Relaxed structures: Pm-3m ScAl3(100) on P4/mmm FePt(001)

4 cells of ScAl3(100) on 9 of FePt(001), with [001] along [100]; the film is strained by +0.3% and +0.3% in the plane and +0.1% along its normal. The learned potential PET-MAD placed the film on the substrate, for up to three pairs of terminations. DFT then relaxed up to 6 Å on each side of the interface, with the rest of the substrate held and the rest of the film rigid, and the same atoms of each slab alone.

The interface (36 Al, 36 Fe, 36 Pt and 12 Sc atoms), relaxed in r2SCAN+rVV10:
120
Lattice="8.1816 0 0 0 8.1816 0 0 0 38.4" pbc="T T F"
Pt 1.364 1.364 6.565
Pt 4.091 1.364 6.565
Pt 6.818 1.364 6.565
Pt 1.364 4.091 6.565
Pt 4.091 4.091 6.565
Pt 6.818 4.091 6.565
Pt 1.364 6.818 6.565
Pt 4.091 6.818 6.565
Pt 6.818 6.818 6.565
Fe 0 0 8.419
Fe 2.727 0 8.419
Fe 5.454 0 8.419
Fe 0 2.727 8.419
Fe 2.727 2.727 8.419
Fe 5.454 2.727 8.419
Fe 0 5.454 8.419
Fe 2.727 5.454 8.419
Fe 5.454 5.454 8.419
Pt 1.364 1.364 10.274
Pt 4.091 1.364 10.274
Pt 6.818 1.364 10.274
Pt 1.364 4.091 10.274
Pt 4.091 4.091 10.274
Pt 6.818 4.091 10.274
Pt 1.364 6.818 10.274
Pt 4.091 6.818 10.274
Pt 6.818 6.818 10.274
Fe 0 0 12.128
Fe 2.727 0 12.128
Fe 5.454 0 12.128
Fe 0 2.727 12.128
Fe 2.727 2.727 12.128
Fe 5.454 2.727 12.128
Fe 0 5.454 12.128
Fe 2.727 5.454 12.128
Fe 5.454 5.454 12.128
Pt 1.364 1.364 13.983
Pt 4.091 1.364 13.983
Pt 6.818 1.364 13.983
Pt 1.364 4.091 13.983
Pt 4.091 4.091 13.983
Pt 6.818 4.091 13.983
Pt 1.364 6.818 13.983
Pt 4.091 6.818 13.983
Pt 6.818 6.818 13.983
Fe 0.046 0 15.832
Fe 5.407 0 15.832
Fe 0.028 2.698 15.82
Fe 2.726 2.68 15.832
Fe 5.425 2.698 15.82
Fe 0.028 5.483 15.82
Fe 2.726 5.501 15.832
Fe 5.425 5.483 15.82
Fe 2.727 0 15.851
Pt 6.816 1.368 17.613
Pt 1.357 4.09 17.613
Pt 4.094 4.09 17.612
Pt 6.816 6.813 17.613
Pt 6.817 4.09 17.656
Pt 1.374 1.351 17.762
Pt 4.077 1.351 17.762
Pt 1.374 6.83 17.762
Pt 4.077 6.83 17.762
Fe 5.55 0 19.465
Fe 8.08 0 19.466
Fe 5.457 2.733 19.47
Fe 8.174 2.73 19.47
Fe 2.726 2.825 19.465
Fe 2.726 5.355 19.465
Fe 5.456 5.447 19.47
Fe 8.175 5.45 19.47
Fe 2.723 -0.001 19.733
Al 6.812 1.599 21.299
Al 1.12 4.089 21.298
Al 4.322 4.089 21.299
Al 6.812 6.579 21.298
Al 2.718 1.916 21.701
Al 2.718 6.261 21.701
Al 0.801 8.179 21.702
Al 4.637 8.179 21.7
Sc 6.808 4.088 23.276
Al 0.662 2.052 23.577
Al 4.772 2.052 23.577
Al 0.663 6.124 23.577
Al 4.772 6.124 23.577
Sc 2.717 4.088 23.685
Sc 2.718 8.179 23.729
Sc 6.808 8.179 23.684
Al 6.807 2.074 25.624
Al 0.639 4.088 25.624
Al 4.794 4.088 25.624
Al 6.807 6.101 25.624
Al 2.717 2.051 25.694
Al 2.717 6.124 25.694
Al 0.663 8.178 25.694
Al 4.771 8.178 25.694
Al 0.672 2.043 27.697
Al 4.763 2.043 27.697
Sc 2.716 4.087 27.689
Sc 6.807 4.087 27.689
Al 0.672 6.134 27.697
Al 4.763 6.134 27.697
Sc 2.716 8.178 27.689
Sc 6.807 8.178 27.689
Al 0.673 0.001 29.762
Al 4.764 0.001 29.762
Al 2.717 2.044 29.762
Al 6.808 2.044 29.762
Al 0.673 4.092 29.762
Al 4.764 4.092 29.762
Al 2.717 6.135 29.762
Al 6.808 6.135 29.762
Al 0.671 2.045 31.79
Al 4.762 2.045 31.79
Sc 2.717 4.089 31.766
Sc 6.808 4.089 31.766
Al 0.671 6.136 31.79
Al 4.762 6.136 31.79
Sc 2.717 8.18 31.766
Sc 6.808 8.18 31.766

The strained slab of Pm-3m ScAl3(100) alone (36 Al and 12 Sc atoms), relaxed in r2SCAN+rVV10:
48
Lattice="8.1816 0 0 0 8.1816 0 0 0 24" pbc="T T F"
Al 2.715 2.039 6.869
Al 6.806 2.039 6.869
Al 0.669 4.085 6.868
Al 4.76 4.085 6.868
Al 2.715 6.13 6.869
Al 6.806 6.13 6.869
Al 0.669 8.176 6.868
Al 4.76 8.176 6.868
Al 0.67 2.039 8.88
Al 4.76 2.039 8.88
Sc 2.715 4.085 8.948
Sc 6.806 4.085 8.948
Al 0.67 6.13 8.88
Al 4.76 6.13 8.88
Sc 2.715 8.175 8.948
Sc 6.806 8.175 8.948
Al 2.715 2.039 10.996
Al 6.806 2.039 10.996
Al 0.669 4.085 10.996
Al 4.76 4.085 10.996
Al 2.715 6.13 10.996
Al 6.806 6.13 10.996
Al 0.669 8.175 10.996
Al 4.76 8.175 10.996
Al 0.67 2.04 13.036
Al 4.761 2.04 13.036
Sc 2.715 4.084 13.028
Sc 6.806 4.084 13.028
Al 0.67 6.131 13.036
Al 4.761 6.131 13.036
Sc 2.715 8.175 13.028
Sc 6.806 8.175 13.028
Al 2.716 2.04 15.101
Al 6.807 2.04 15.101
Al 0.671 4.089 15.1
Al 4.762 4.089 15.1
Al 2.716 6.131 15.101
Al 6.807 6.131 15.101
Al 0.671 8.18 15.1
Al 4.762 8.18 15.1
Al 0.67 2.042 17.129
Al 4.761 2.042 17.129
Sc 2.715 4.086 17.105
Sc 6.806 4.086 17.105
Al 0.67 6.133 17.129
Al 4.761 6.133 17.129
Sc 2.715 8.177 17.105
Sc 6.806 8.177 17.105

The interface (36 Al, 36 Fe, 36 Pt and 12 Sc atoms), relaxed in r2SCAN+rVV10:
120
Lattice="8.1816 0 0 0 8.1816 0 0 0 38.4" pbc="T T F"
Fe 0 0 6.559
Fe 2.727 0 6.559
Fe 5.454 0 6.559
Fe 0 2.727 6.559
Fe 2.727 2.727 6.559
Fe 5.454 2.727 6.559
Fe 0 5.454 6.559
Fe 2.727 5.454 6.559
Fe 5.454 5.454 6.559
Pt 1.364 1.364 8.414
Pt 4.091 1.364 8.414
Pt 6.818 1.364 8.414
Pt 1.364 4.091 8.414
Pt 4.091 4.091 8.414
Pt 6.818 4.091 8.414
Pt 1.364 6.818 8.414
Pt 4.091 6.818 8.414
Pt 6.818 6.818 8.414
Fe 0 0 10.268
Fe 2.727 0 10.268
Fe 5.454 0 10.268
Fe 0 2.727 10.268
Fe 2.727 2.727 10.268
Fe 5.454 2.727 10.268
Fe 0 5.454 10.268
Fe 2.727 5.454 10.268
Fe 5.454 5.454 10.268
Pt 1.364 1.364 12.123
Pt 4.091 1.364 12.123
Pt 6.818 1.364 12.123
Pt 1.364 4.091 12.123
Pt 4.091 4.091 12.123
Pt 6.818 4.091 12.123
Pt 1.364 6.818 12.123
Pt 4.091 6.818 12.123
Pt 6.818 6.818 12.123
Fe 0 0 13.977
Fe 2.727 0 13.977
Fe 5.454 0 13.977
Fe 0 2.727 13.977
Fe 2.727 2.727 13.977
Fe 5.454 2.727 13.977
Fe 0 5.454 13.977
Fe 2.727 5.454 13.977
Fe 5.454 5.454 13.977
Pt 1.362 1.366 15.833
Pt 4.093 1.365 15.833
Pt 6.818 1.366 15.831
Pt 1.361 4.091 15.831
Pt 4.094 4.091 15.831
Pt 6.818 4.091 15.817
Pt 1.362 6.816 15.833
Pt 4.093 6.816 15.833
Pt 6.818 6.815 15.831
Fe 0.019 0 17.631
Fe 5.437 0 17.631
Fe 2.728 2.708 17.631
Fe 2.728 5.473 17.631
Fe 2.727 0 17.712
Fe 5.499 2.771 17.694
Fe 8.139 2.77 17.694
Fe 5.499 5.411 17.694
Fe 8.139 5.411 17.694
Pt 6.819 1.333 19.434
Pt 1.396 4.091 19.434
Pt 4.061 4.091 19.434
Pt 6.819 6.849 19.434
Pt 1.355 1.373 19.515
Pt 4.101 1.373 19.514
Pt 1.355 6.809 19.515
Pt 4.101 6.809 19.514
Pt 6.819 4.09 19.867
Al 0.344 0 21.321
Al 5.111 0 21.322
Al 2.729 2.382 21.323
Al 2.729 5.796 21.321
Al 6.819 2.203 21.682
Al 0.526 4.09 21.682
Al 4.932 4.09 21.682
Al 6.819 5.978 21.682
Al 2.729 0 23.481
Al 6.82 0 23.612
Al 2.729 4.09 23.612
Sc 0.728 2.001 23.668
Sc 4.731 2.001 23.668
Al 6.82 4.091 23.746
Sc 0.728 6.18 23.667
Sc 4.731 6.18 23.668
Al 0.696 0 25.71
Al 4.763 0 25.71
Al 2.729 2.034 25.71
Al 6.82 2.031 25.715
Al 0.699 4.09 25.715
Al 4.761 4.09 25.715
Al 2.729 6.148 25.71
Al 6.82 6.15 25.715
Sc 0.684 2.045 27.749
Sc 4.775 2.045 27.749
Sc 0.684 6.136 27.749
Sc 4.775 6.136 27.749
Al 2.73 0.001 27.756
Al 6.821 0.001 27.756
Al 2.73 4.092 27.756
Al 6.821 4.092 27.756
Al 0.685 0.001 29.821
Al 4.776 0.001 29.821
Al 2.731 2.05 29.821
Al 6.822 2.05 29.821
Al 0.685 4.092 29.821
Al 4.776 4.092 29.821
Al 2.731 6.141 29.821
Al 6.822 6.141 29.821
Al 2.73 0.003 31.85
Al 6.82 0.003 31.85
Sc 0.684 2.047 31.825
Sc 4.775 2.047 31.825
Al 2.73 4.094 31.85
Al 6.82 4.094 31.85
Sc 0.684 6.137 31.825
Sc 4.775 6.137 31.825

The interface (36 Al, 36 Fe, 36 Pt and 12 Sc atoms), relaxed in r2SCAN+rVV10:
120
Lattice="8.1816 0 0 0 8.1816 0 0 0 38.4" pbc="T T F"
Fe 0 0 6.503
Fe 2.727 0 6.503
Fe 5.454 0 6.503
Fe 0 2.727 6.503
Fe 2.727 2.727 6.503
Fe 5.454 2.727 6.503
Fe 0 5.454 6.503
Fe 2.727 5.454 6.503
Fe 5.454 5.454 6.503
Pt 1.364 1.364 8.358
Pt 4.091 1.364 8.358
Pt 6.818 1.364 8.358
Pt 1.364 4.091 8.358
Pt 4.091 4.091 8.358
Pt 6.818 4.091 8.358
Pt 1.364 6.818 8.358
Pt 4.091 6.818 8.358
Pt 6.818 6.818 8.358
Fe 0 0 10.212
Fe 2.727 0 10.212
Fe 5.454 0 10.212
Fe 0 2.727 10.212
Fe 2.727 2.727 10.212
Fe 5.454 2.727 10.212
Fe 0 5.454 10.212
Fe 2.727 5.454 10.212
Fe 5.454 5.454 10.212
Pt 1.364 1.364 12.067
Pt 4.091 1.364 12.067
Pt 6.818 1.364 12.067
Pt 1.364 4.091 12.067
Pt 4.091 4.091 12.067
Pt 6.818 4.091 12.067
Pt 1.364 6.818 12.067
Pt 4.091 6.818 12.067
Pt 6.818 6.818 12.067
Fe 0 0 13.921
Fe 2.727 0 13.921
Fe 5.454 0 13.921
Fe 0 2.727 13.921
Fe 2.727 2.727 13.921
Fe 5.454 2.727 13.921
Fe 0 5.454 13.921
Fe 2.727 5.454 13.921
Fe 5.454 5.454 13.921
Pt 4.091 6.818 15.736
Pt 1.38 1.347 15.806
Pt 4.091 1.348 15.759
Pt 6.802 1.347 15.806
Pt 1.38 4.107 15.806
Pt 4.091 4.106 15.759
Pt 6.802 4.107 15.806
Pt 1.379 6.818 15.759
Pt 6.803 6.818 15.759
Fe 0.001 2.727 17.454
Fe 2.857 2.727 17.602
Fe 5.326 2.727 17.601
Fe 0.001 5.582 17.601
Fe 0.001 8.052 17.602
Fe 2.822 5.548 17.673
Fe 5.361 5.548 17.673
Fe 2.822 8.087 17.673
Fe 5.361 8.087 17.673
Pt 1.347 1.38 19.234
Pt 6.837 1.38 19.233
Pt 1.347 4.072 19.234
Pt 6.837 4.072 19.233
Pt 4.092 1.37 19.556
Pt 4.092 4.083 19.557
Pt 1.358 6.817 19.556
Pt 6.826 6.817 19.558
Pt 4.092 6.817 19.787
Al 0.003 2.726 21.068
Sc 2.21 0.518 21.5
Sc 5.98 0.519 21.501
Sc 2.21 4.931 21.5
Sc 5.98 4.93 21.502
Al 4.095 2.725 21.671
Al 0.004 6.816 21.671
Al 4.096 6.816 22.185
Al 0.005 0.71 23.565
Al 2.019 2.724 23.565
Al 6.172 2.724 23.565
Al 0.005 4.739 23.565
Al 4.096 0.776 23.745
Al 4.096 4.673 23.745
Al 1.954 6.815 23.745
Al 6.238 6.815 23.745
Sc 2.031 0.699 25.728
Sc 6.162 0.699 25.728
Al 0.005 2.724 25.667
Al 4.096 2.724 25.74
Sc 2.031 4.75 25.728
Sc 6.162 4.75 25.728
Al 0.005 6.815 25.74
Al 4.096 6.815 25.739
Al 0.007 0.68 27.778
Al 4.098 0.68 27.778
Al 2.049 2.724 27.779
Al 6.139 2.724 27.779
Al 0.007 4.771 27.778
Al 4.098 4.771 27.778
Al 2.049 6.814 27.779
Al 6.139 6.814 27.779
Sc 2.049 0.678 29.804
Sc 6.14 0.678 29.804
Sc 2.049 4.769 29.804
Sc 6.14 4.769 29.804
Al 0.005 2.725 29.863
Al 4.096 2.725 29.863
Al 0.005 6.816 29.863
Al 4.096 6.816 29.863
Al 0.004 0.681 31.899
Al 4.095 0.681 31.899
Al 2.052 2.722 31.899
Al 6.143 2.722 31.899
Al 0.004 4.772 31.899
Al 4.095 4.772 31.899
Al 2.052 6.813 31.899
Al 6.143 6.813 31.899

The strained slab of Pm-3m ScAl3(100) alone (36 Al and 12 Sc atoms), relaxed in r2SCAN+rVV10:
48
Lattice="8.1816 0 0 0 8.1816 0 0 0 24" pbc="T T F"
Sc 2.054 0.679 6.872
Sc 6.144 0.678 6.872
Sc 2.054 4.769 6.872
Sc 6.145 4.769 6.872
Al 0.008 2.724 6.987
Al 4.099 2.724 6.987
Al 0.008 6.815 6.987
Al 4.099 6.815 6.987
Al 0.008 0.679 8.917
Al 4.099 0.679 8.917
Al 2.053 2.724 8.917
Al 6.144 2.724 8.917
Al 0.008 4.769 8.917
Al 4.099 4.769 8.917
Al 2.053 6.815 8.917
Al 6.144 6.815 8.917
Sc 2.054 0.678 10.963
Sc 6.144 0.678 10.963
Al 0.008 2.724 10.976
Al 4.099 2.724 10.976
Sc 2.054 4.769 10.963
Sc 6.145 4.769 10.963
Al 0.008 6.815 10.976
Al 4.099 6.815 10.976
Al 0.01 0.679 13.009
Al 4.101 0.679 13.009
Al 2.051 2.723 13.01
Al 6.142 2.723 13.01
Al 0.01 4.77 13.009
Al 4.101 4.77 13.009
Al 2.051 6.813 13.01
Al 6.142 6.813 13.01
Sc 2.052 0.677 15.035
Sc 6.143 0.677 15.035
Sc 2.052 4.768 15.035
Sc 6.143 4.768 15.035
Al 0.008 2.724 15.093
Al 4.099 2.724 15.093
Al 0.008 6.815 15.093
Al 4.099 6.815 15.093
Al 0.007 0.68 17.13
Al 4.098 0.68 17.13
Al 2.055 2.721 17.13
Al 6.146 2.721 17.13
Al 0.007 4.771 17.13
Al 4.098 4.771 17.13
Al 2.055 6.812 17.13
Al 6.146 6.812 17.13
